Relaxed structures: Fd-3m ZnFe2O4(110) on Pnma LaScO3(001)

1 cell of ZnFe2O4(110) on 1 of LaScO3(001), with [1-10] along [100]; the film is strained by −2.3% and −4.3% in the plane and +2.8% along its normal. The learned potential PET-MAD placed the film on the substrate, for up to three pairs of terminations. DFT then relaxed up to 6 Å on each side of the interface, with the rest of the substrate held and the rest of the film rigid, and the same atoms of each slab alone.

The interface (32 Fe, 14 La, 106 O, 14 Sc and 16 Zn atoms), relaxed in r2SCAN+rVV10:
182
Lattice="5.7861 0 0 0 8.0829 0 0 0 57.6" pbc="T T F"
O 2.027 0.126 6.916
O 2.025 3.919 6.912
O 0.11 6.065 7.356
La 3.05 2.028 7.729
La 2.761 6.067 7.655
Sc 0.2 4.091 7.812
Sc 0.201 8.038 7.814
O 5.535 2.023 7.955
O 4.121 4.442 8.921
O 4.125 7.679 8.924
O 1.122 4.363 9.548
O 1.125 7.756 9.544
O 2.673 2.022 10.025
La 5.508 6.062 10.499
La 0.252 2.023 10.649
Sc 2.917 4.045 10.584
Sc 2.918 8.081 10.584
O 3.098 6.063 11.144
O 4.594 0.462 11.758
O 4.593 3.58 11.758
O 1.713 0.427 12.259
O 1.713 3.614 12.259
O 0.188 6.062 12.851
Sc 0 0 13.415
La 3.147 2.021 13.353
Sc 0 4.041 13.415
La 2.639 6.062 13.478
O 5.598 2.021 13.979
O 4.073 4.469 14.572
O 4.073 7.655 14.572
O 1.18 4.469 15.095
O 1.18 7.655 15.095
O 2.705 2.021 15.688
La 5.532 6.062 16.189
Sc 2.893 0 16.252
La 0.254 2.021 16.314
Sc 2.893 4.041 16.252
O 3.081 6.062 16.816
O 4.606 0.427 17.408
O 4.606 3.614 17.408
O 1.713 0.427 17.931
O 1.713 3.614 17.931
O 0.188 6.062 18.524
La 3.147 2.021 19.026
Sc 0 0 19.088
Sc 0 4.041 19.088
La 2.639 6.062 19.15
O 5.598 2.021 19.652
O 4.073 4.469 20.245
O 4.073 7.655 20.245
O 1.169 4.489 20.751
O 1.169 7.636 20.757
O 2.694 2.015 21.379
La 5.482 6.061 21.832
Sc 2.865 4.088 21.918
Sc 2.858 8.028 21.933
La 0.268 2.026 21.977
O 3.091 6.061 22.553
O 4.586 3.627 23.016
O 4.543 0.455 23.089
O 1.662 0.395 23.548
O 1.693 3.638 23.535
O 5.57 6.091 24.305
La 3.227 2.019 24.568
Sc 0.006 4.117 24.633
Sc 0.024 8.07 24.663
O 5.704 2.045 24.977
La 3.016 5.943 25.217
O 4.037 4.008 25.86
O 4.016 8.056 26.115
O 1.248 4.141 26.253
O 1.102 0.081 26.39
Fe 0.833 2.313 26.61
Fe 2.53 0.018 27.741
O 2.385 2.018 27.671
Zn 3.877 3.302 27.688
O 2.609 6.157 27.711
Fe 5.355 7.984 27.685
O 5.37 2.007 27.936
Zn 1.034 5.088 27.94
O 5.251 6.126 27.876
O 1.044 0.073 29.116
O 3.91 8.074 29.115
Fe 3.904 6.072 29.219
Fe 0.994 1.963 29.419
O 1.006 3.96 29.497
O 3.881 4.104 29.459
Zn 3.897 0.921 30.815
O 2.343 2.068 30.843
Fe 5.331 4.07 30.84
O 2.575 6.04 30.804
O 5.216 6.036 30.828
Zn 1.001 7.154 30.821
O 5.448 2.071 30.864
Fe 2.451 4.073 30.858
O 1.002 3.935 32.26
O 3.895 4.178 32.261
Fe 1.001 2.035 32.369
Fe 3.894 6.078 32.367
O 1.001 0.135 32.475
O 3.895 7.978 32.475
Fe 2.448 0.015 33.89
Fe 5.34 0.015 33.89
O 2.352 1.92 33.889
O 5.437 1.921 33.889
Zn 3.895 3.092 33.89
Zn 1.001 5.022 33.888
O 2.544 6.192 33.889
O 5.244 6.193 33.889
O 1.002 0.136 35.305
O 3.895 7.977 35.303
Fe 1.001 2.036 35.41
Fe 3.895 6.077 35.412
O 1.002 3.937 35.518
O 3.894 4.176 35.518
Zn 3.894 0.98 36.931
O 2.351 2.152 36.933
O 5.437 2.151 36.933
Fe 2.447 4.056 36.933
Fe 5.341 4.056 36.933
O 2.544 5.962 36.932
O 5.245 5.961 36.933
Zn 1.002 7.133 36.933
O 1.002 3.935 38.346
O 3.895 4.178 38.348
Fe 1.001 2.035 38.455
Fe 3.894 6.078 38.453
O 1.001 0.135 38.561
O 3.895 7.978 38.562
Fe 2.448 0.015 39.976
Fe 5.34 0.015 39.976
O 2.352 1.92 39.976
O 5.437 1.921 39.975
Zn 3.895 3.092 39.976
Zn 1.001 5.022 39.975
O 2.544 6.192 39.976
O 5.244 6.193 39.976
O 1.002 0.136 41.391
O 3.895 7.977 41.39
Fe 1.001 2.036 41.496
Fe 3.895 6.077 41.498
O 1.002 3.937 41.605
O 3.894 4.176 41.604
Zn 3.894 0.98 43.018
O 2.351 2.152 43.019
O 5.437 2.151 43.019
Fe 2.447 4.056 43.019
Fe 5.341 4.056 43.02
O 2.544 5.962 43.018
O 5.245 5.961 43.019
Zn 1.002 7.133 43.019
O 1.002 3.935 44.433
O 3.895 4.178 44.434
Fe 1.001 2.035 44.542
Fe 3.894 6.078 44.539
O 1.001 0.135 44.647
O 3.895 7.978 44.648
Fe 2.463 0.042 46.022
Fe 5.326 0.042 46.023
O 2.294 1.959 46.046
O 5.496 1.96 46.046
Zn 3.895 3.007 45.983
O 2.553 6.158 46.02
O 5.235 6.159 46.019
Zn 1.001 4.98 46.055
O 1.002 0.087 47.35
O 3.894 7.997 47.395
Fe 3.894 6.083 47.453
O 3.893 4.162 47.567
Fe 1.005 1.984 47.677
O 1.005 3.992 47.789
Zn 1.001 6.948 48.739
Fe 2.567 3.927 48.947
Fe 5.224 3.925 48.942
O 2.38 2.111 48.997
O 5.413 2.11 48.994
O 2.53 5.915 48.985
O 5.26 5.91 48.977
Zn 3.897 0.943 49.34
Fe 3.9 6.129 50.338
O 3.897 4.252 50.363
O 3.912 7.804 50.8

The strained slab of Fd-3m ZnFe2O4(110) alone (32 Fe, 64 O and 16 Zn atoms), relaxed in r2SCAN+rVV10:
112
Lattice="5.7861 0 0 0 8.0829 0 0 0 38.4" pbc="T T F"
O 0.974 3.822 6.836
Fe 0.969 2.111 7.145
O 0.968 0.191 7.193
Zn 0.967 4.934 8.352
O 2.316 1.928 8.556
O 5.404 1.929 8.552
O 2.486 6.111 8.605
O 5.234 6.111 8.603
Fe 2.306 7.938 8.575
Fe 5.414 7.938 8.573
Zn 3.86 2.871 8.905
O 3.861 0.019 9.811
Fe 3.861 6.042 9.917
O 0.966 0.059 9.979
Fe 0.966 2.033 10.115
O 0.965 3.997 10.201
O 3.859 4.12 10.269
Zn 3.858 0.913 11.564
O 2.309 2.083 11.58
O 5.408 2.083 11.579
Fe 2.393 4.099 11.608
Fe 5.323 4.098 11.609
O 2.553 6.046 11.579
O 5.164 6.045 11.579
Zn 0.966 7.106 11.638
O 0.965 3.943 13.006
O 3.858 4.185 13.007
Fe 0.965 2.042 13.115
Fe 3.858 6.085 13.112
O 0.965 0.142 13.22
O 3.858 7.986 13.221
Fe 2.412 0.022 14.636
Fe 5.304 0.022 14.636
O 2.316 1.927 14.635
O 5.401 1.928 14.634
Zn 3.858 3.099 14.636
Zn 0.964 5.029 14.634
O 2.508 6.2 14.635
O 5.208 6.2 14.635
O 3.858 7.984 16.049
O 0.965 0.143 16.05
Fe 0.965 2.044 16.155
Fe 3.858 6.084 16.158
O 0.965 3.944 16.264
O 3.858 4.184 16.264
Zn 3.857 0.988 17.677
O 2.315 2.159 17.678
O 5.401 2.159 17.678
Fe 2.411 4.064 17.679
Fe 5.305 4.063 17.679
O 2.508 5.969 17.677
O 5.209 5.969 17.678
Zn 0.965 7.141 17.679
O 0.965 3.943 19.092
O 3.858 4.185 19.093
Fe 0.965 2.043 19.201
Fe 3.858 6.085 19.198
O 0.965 0.142 19.307
O 3.858 7.986 19.307
Fe 2.412 0.022 20.722
Fe 5.304 0.022 20.722
O 2.316 1.927 20.721
O 5.401 1.928 20.721
Zn 3.858 3.099 20.722
Zn 0.964 5.029 20.72
O 2.508 6.2 20.721
O 5.208 6.2 20.721
O 0.965 0.143 22.137
O 3.858 7.984 22.135
Fe 0.965 2.044 22.242
Fe 3.858 6.084 22.244
O 3.858 4.184 22.35
O 0.965 3.944 22.35
Zn 3.857 0.988 23.763
O 2.315 2.159 23.764
O 5.401 2.159 23.765
Fe 2.411 4.064 23.765
Fe 5.305 4.063 23.765
O 2.508 5.969 23.764
O 5.209 5.969 23.765
Zn 0.965 7.141 23.765
O 0.965 3.943 25.178
O 3.858 4.185 25.18
Fe 0.965 2.043 25.287
Fe 3.858 6.085 25.285
O 0.965 0.142 25.393
O 3.858 7.986 25.394
Zn 3.858 3.014 26.729
Fe 2.427 0.049 26.768
Fe 5.289 0.05 26.769
O 2.257 1.967 26.792
O 5.46 1.968 26.791
Zn 0.964 4.987 26.8
O 2.517 6.166 26.765
O 5.198 6.166 26.764
O 0.965 0.094 28.096
O 3.858 8.005 28.141
Fe 3.857 6.09 28.199
O 3.857 4.17 28.312
Fe 0.968 1.992 28.422
O 0.969 4 28.535
Zn 0.964 6.955 29.484
O 2.344 2.119 29.743
O 5.377 2.118 29.74
Fe 2.53 3.935 29.693
Fe 5.187 3.932 29.688
O 2.494 5.923 29.731
O 5.224 5.918 29.723
Zn 3.86 0.951 30.085
O 3.86 4.259 31.109
Fe 3.864 6.137 31.084
O 3.876 7.812 31.546

The interface (32 Fe, 14 La, 106 O, 14 Sc and 16 Zn atoms), relaxed in r2SCAN+rVV10:
182
Lattice="5.7861 0 0 0 8.0829 0 0 0 57.6" pbc="T T F"
O 3.635 0.083 6.845
O 1.977 3.937 6.913
O 0.246 6.12 7.356
La 3.037 2.162 7.804
Sc 0.191 4.121 7.83
La 2.69 6.165 7.756
Sc 5.449 8.001 7.803
O 5.593 2.027 8.085
O 4.074 4.418 8.879
O 4.284 7.495 9.288
O 1.315 7.734 9.329
O 1.11 4.314 9.587
O 2.726 2.021 10.115
La 5.61 6.052 10.59
La 0.249 2.026 10.668
Sc 2.928 4.052 10.652
Sc 2.899 8.072 10.674
O 3.047 6.041 11.235
O 4.627 3.619 11.783
O 4.588 0.496 11.863
O 1.713 0.427 12.325
O 1.713 3.614 12.325
O 0.188 6.062 12.918
La 3.147 2.021 13.42
Sc 0 0 13.482
Sc 0 4.041 13.482
La 2.639 6.062 13.544
O 5.598 2.021 14.046
O 4.073 4.469 14.639
O 4.073 7.655 14.639
O 1.18 4.469 15.161
O 1.18 7.655 15.161
O 2.705 2.021 15.754
Sc 2.893 0 16.318
Sc 2.893 4.041 16.318
La 5.532 6.062 16.256
La 0.254 2.021 16.38
O 3.081 6.062 16.882
O 4.606 0.427 17.475
O 4.606 3.614 17.475
O 1.713 0.427 17.998
O 1.713 3.614 17.998
O 0.188 6.062 18.59
La 3.147 2.021 19.092
Sc 0 0 19.154
Sc 0 4.041 19.154
La 2.639 6.062 19.217
O 5.598 2.021 19.718
O 4.073 4.469 20.311
O 4.073 7.655 20.311
O 1.169 4.489 20.818
O 1.168 7.636 20.823
O 2.693 2.015 21.445
La 5.481 6.061 21.898
La 0.267 2.025 22.043
Sc 2.864 4.088 21.985
Sc 2.857 8.028 21.999
O 3.09 6.06 22.62
O 4.585 3.626 23.082
O 4.542 0.454 23.155
O 1.661 0.394 23.615
O 1.692 3.638 23.602
O 5.57 6.09 24.371
La 3.226 2.017 24.635
Sc 0.005 4.116 24.699
Sc 0.022 8.068 24.728
O 5.703 2.043 25.043
La 3.014 5.942 25.284
O 4.035 4.007 25.927
O 4.013 8.054 26.18
O 1.245 4.139 26.32
O 1.097 0.078 26.457
Fe 0.829 2.311 26.676
O 2.381 2.015 27.738
Fe 5.346 7.982 27.748
Fe 2.52 0.016 27.812
Zn 3.872 3.3 27.755
O 2.603 6.155 27.778
O 5.244 6.124 27.942
O 5.365 2.004 28.002
Zn 1.027 5.087 28.006
O 1.037 0.071 29.184
O 3.904 8.072 29.182
Fe 3.898 6.07 29.286
Fe 0.985 1.961 29.486
O 3.874 4.102 29.525
O 0.998 3.958 29.564
Zn 3.888 0.919 30.882
O 2.335 2.067 30.91
O 5.439 2.07 30.932
Fe 2.443 4.071 30.924
Fe 5.324 4.069 30.908
O 2.567 6.038 30.871
O 5.208 6.035 30.895
Zn 0.993 7.152 30.889
O 0.994 3.934 32.327
O 3.887 4.176 32.328
Fe 0.994 2.033 32.436
Fe 3.886 6.076 32.434
O 0.993 0.133 32.542
O 3.887 7.976 32.542
Fe 2.44 0.013 33.957
Fe 5.332 0.013 33.957
O 2.344 1.918 33.957
O 5.429 1.919 33.956
Zn 3.887 3.09 33.957
Zn 0.993 5.02 33.955
O 2.536 6.191 33.957
O 5.236 6.191 33.956
O 0.994 0.134 35.372
O 3.887 7.975 35.37
Fe 0.993 2.034 35.477
Fe 3.886 6.075 35.479
O 0.994 3.935 35.586
O 3.886 4.174 35.585
Zn 3.886 0.978 36.999
O 2.343 2.15 37
O 5.429 2.149 37
Fe 2.439 4.054 37
Fe 5.333 4.054 37
O 2.536 5.96 36.999
O 5.237 5.959 37
Zn 0.994 7.132 37
O 0.994 3.934 38.413
O 3.887 4.176 38.415
Fe 0.994 2.033 38.522
Fe 3.886 6.076 38.52
O 0.993 0.133 38.628
O 3.887 7.976 38.629
Fe 2.44 0.013 40.044
Fe 5.332 0.013 40.043
O 2.344 1.918 40.043
O 5.429 1.919 40.042
Zn 3.887 3.09 40.043
Zn 0.993 5.02 40.042
O 2.536 6.191 40.043
O 5.236 6.191 40.043
O 0.994 0.134 41.458
O 3.887 7.975 41.457
Fe 0.993 2.034 41.563
Fe 3.886 6.075 41.566
O 0.994 3.935 41.672
O 3.886 4.174 41.671
Zn 3.886 0.978 43.085
O 2.343 2.15 43.086
O 5.429 2.149 43.086
Fe 2.439 4.054 43.087
Fe 5.333 4.054 43.087
O 2.536 5.96 43.085
O 5.237 5.959 43.086
Zn 0.994 7.132 43.086
O 0.994 3.934 44.5
O 3.887 4.176 44.501
Fe 0.994 2.033 44.609
Fe 3.886 6.076 44.606
O 0.993 0.133 44.715
O 3.887 7.976 44.715
Fe 2.455 0.04 46.09
Fe 5.317 0.041 46.091
O 2.285 1.958 46.113
O 5.488 1.958 46.113
Zn 3.887 3.005 46.05
Zn 0.993 4.978 46.122
O 2.545 6.156 46.087
O 5.227 6.157 46.086
O 0.994 0.085 47.417
Fe 3.886 6.081 47.52
O 3.886 7.995 47.462
O 3.885 4.16 47.634
Fe 0.997 1.982 47.744
O 0.997 3.99 47.856
Zn 0.993 6.946 48.806
Fe 2.559 3.925 49.014
Fe 5.216 3.923 49.009
O 5.252 5.909 49.045
O 2.372 2.109 49.064
O 5.405 2.108 49.061
O 2.522 5.913 49.052
Zn 3.889 0.941 49.407
O 3.889 4.25 50.431
Fe 3.892 6.128 50.405
O 3.904 7.802 50.867
